Relaxed surfaces of Co2AlGe (Fm-3m)

Miller indices refer to the conventional cell with roughly a = 5.7 Å. A slab's termination, or an adsorbate's site, needn't be the most stable one. Unless it was free, the lattice is the bulk crystal's, which may come from another functional.

A (331) slab (8 Al, 16 Co and 8 Ge atoms, net moment 11.2 μB), relaxed in r2SCAN with the first 12 atoms held:
32
Lattice="4.0214 0 0 2.0107 8.7645 0 0 0 24.1316" pbc="T T F"
Ge 4.021 3.69 10.272
Co 2.011 2.306 10.598
Al 4.021 0.923 10.924
Co 4.021 8.303 11.25
Ge 2.011 6.919 11.577
Co 4.021 5.535 11.903
Al 2.011 4.152 12.229
Co 4.021 2.768 12.555
Ge 2.011 1.384 12.881
Co 0 0 13.207
Al 4.021 7.381 13.534
Co 2.011 5.997 13.86
Al 4.021 0.033 7.067
Co 4.021 7.323 7.447
Ge 2.011 5.96 7.616
Al 2.011 3.164 8.124
Co 4.021 4.624 8.069
Co 4.021 1.879 8.702
Ge 2.011 0.492 8.867
Co 2.011 7.866 9.351
Al 4.021 6.455 9.641
Co 2.011 5.051 9.968
Ge 4.021 4.619 14.201
Co 2.011 3.228 14.484
Al 4.021 1.857 14.756
Co 2.011 0.422 15.271
Ge 2.011 7.794 15.588
Co 4.021 6.427 15.752
Al 2.011 5.072 16.244
Co 4.021 3.646 16.4
Ge 2.011 2.392 16.863
Co 4.021 1.057 16.964

A (531) slab (11 Al, 22 Co and 11 Ge atoms, net moment 17.1 μB), relaxed in r2SCAN with the first 16 atoms held:
44
Lattice="6.9653 0 0 -1.1609 6.8679 0 0 0 24.3541" pbc="T T F"
Ge 2.322 2.747 10.375
Co 1.161 4.906 10.615
Al 1.161 0.196 10.855
Co 0 2.355 11.096
Ge 5.804 4.513 11.336
Co 4.644 6.672 11.576
Al 4.644 1.962 11.817
Co 3.483 4.121 12.057
Ge 2.322 6.279 12.297
Co 2.322 1.57 12.538
Al 1.161 3.728 12.778
Co 0 5.887 13.018
Ge 0 1.177 13.259
Co 5.804 3.336 13.499
Al 4.644 5.494 13.739
Co 4.644 0.785 13.979
Al 6.845 0.084 7.104
Co 5.685 2.161 7.34
Ge 4.607 4.32 7.448
Co 3.483 6.422 7.834
Al 3.406 1.734 7.908
Co 2.37 3.963 8.315
Ge 1.165 6.083 8.365
Co 1.14 1.376 8.68
Al 0.02 3.546 8.817
Co 5.834 5.694 9.2
Ge 5.768 0.988 9.44
Co 4.659 3.146 9.701
Al 3.498 5.295 9.919
Co 3.46 0.583 10.163
Ge 3.503 2.948 14.247
Co 2.338 5.1 14.414
Al 2.325 0.397 14.692
Co 1.161 2.553 14.89
Ge 0.01 4.75 15.145
Co 5.802 6.847 15.443
Al 5.804 2.112 15.76
Co 4.717 4.293 15.912
Ge 3.488 6.439 16.208
Co 3.463 1.725 16.328
Al 2.409 3.915 16.671
Co 1.124 6.068 16.795
Ge 1.183 1.405 17.097
Co 0.027 3.701 17.226

A (531) slab (11 Al, 22 Co and 11 Ge atoms, net moment 15.2 μB), relaxed in r2SCAN with the first 16 atoms held:
44
Lattice="6.9653 0 0 -1.1609 6.8679 0 0 0 24.3541" pbc="T T F"
Al 0 3.532 10.375
Co 5.804 5.691 10.615
Ge 5.804 0.981 10.855
Co 4.644 3.14 11.096
Al 3.483 5.298 11.336
Co 3.483 0.589 11.576
Ge 2.322 2.747 11.817
Co 1.161 4.906 12.057
Al 1.161 0.196 12.297
Co 0 2.355 12.538
Ge 5.804 4.513 12.778
Co 4.644 6.672 13.018
Al 4.644 1.962 13.259
Co 3.483 4.121 13.499
Ge 2.322 6.279 13.739
Co 2.322 1.57 13.979
Ge 4.524 0.854 7.083
Co 3.362 2.909 7.46
Al 2.321 5.156 7.473
Co 2.316 0.401 7.818
Ge 1.111 2.541 7.891
Co 0.052 4.718 8.282
Al 5.779 6.853 8.318
Co 5.815 2.182 8.649
Ge 4.675 4.342 8.794
Co 3.51 6.481 9.225
Al 3.47 1.755 9.478
Co 2.332 3.955 9.701
Ge 1.151 6.093 9.899
Co 1.123 1.37 10.149
Al 1.172 3.736 14.228
Co 0.015 5.89 14.429
Ge 0.02 1.179 14.706
Co 5.816 3.324 14.878
Al 4.634 5.521 15.156
Co 4.633 0.779 15.431
Ge 3.498 2.918 15.736
Co 2.353 5.041 15.906
Al 2.341 0.377 16.223
Co 1.169 2.573 16.34
Ge 0.05 4.706 16.654
Co 5.766 6.817 16.814
Al 5.84 2.153 17.073
Co 4.693 4.422 17.222

A (210) slab (18 Al, 36 Co and 18 Ge atoms, net moment 25.6 μB), relaxed in r2SCAN:
72
Lattice="5.6872 0 0 0 12.7169 0 0 0 25.4652" pbc="T T F"
Ge 2.844 3.671 7.153
Al 2.844 10.058 7.161
Co 1.363 8.256 7.733
Co 4.324 8.256 7.733
Co 1.438 1.857 7.775
Co 4.25 1.857 7.775
Ge 0 6.337 8.249
Al 2.844 6.374 8.196
Al 0 12.646 8.193
Ge 2.844 12.703 8.203
Co 1.406 4.473 8.9
Co 4.282 4.473 8.9
Co 1.424 10.811 8.93
Co 4.263 10.811 8.93
Ge 0 2.554 9.493
Al 2.844 2.529 9.593
Al 0 8.929 9.552
Ge 2.844 8.87 9.596
Co 1.424 0.618 10.22
Co 4.263 0.618 10.22
Co 1.432 6.985 10.223
Co 4.255 6.985 10.223
Al 0 5.099 10.821
Ge 2.844 5.084 10.791
Al 2.844 11.446 10.8
Ge 0 11.453 10.822
Co 1.411 3.188 11.461
Co 4.276 3.188 11.461
Co 1.419 9.549 11.489
Co 4.269 9.549 11.489
Al 0 1.266 12.079
Ge 2.844 1.265 12.086
Ge 0 7.628 12.091
Al 2.844 7.629 12.114
Co 1.425 5.723 12.733
Co 4.262 5.723 12.733
Co 1.427 12.081 12.733
Co 4.26 12.081 12.733
Ge 0 3.817 13.374
Al 2.844 3.816 13.351
Al 0 10.179 13.386
Ge 2.844 10.18 13.379
Co 1.419 1.896 13.976
Co 4.269 1.896 13.976
Co 1.411 8.257 14.004
Co 4.276 8.257 14.004
Al 0 6.346 14.645
Ge 0 12.709 14.643
Al 2.844 -0.001 14.665
Ge 2.844 6.362 14.674
Co 1.432 4.46 15.242
Co 4.255 4.46 15.242
Co 1.424 10.827 15.245
Co 4.263 10.827 15.245
Al 0 2.516 15.913
Ge 2.844 2.576 15.869
Al 2.844 8.916 15.873
Ge 0 8.891 15.972
Co 1.424 0.634 16.535
Co 4.263 0.634 16.535
Co 1.406 6.972 16.565
Co 4.282 6.972 16.565
Ge 0 5.108 17.216
Al 2.844 5.071 17.27
Al 0 11.517 17.272
Ge 2.844 11.46 17.262
Co 1.363 3.189 17.733
Co 4.324 3.189 17.733
Co 1.438 9.588 17.691
Co 4.25 9.588 17.691
Al 2.844 1.387 18.305
Ge 2.844 7.774 18.312
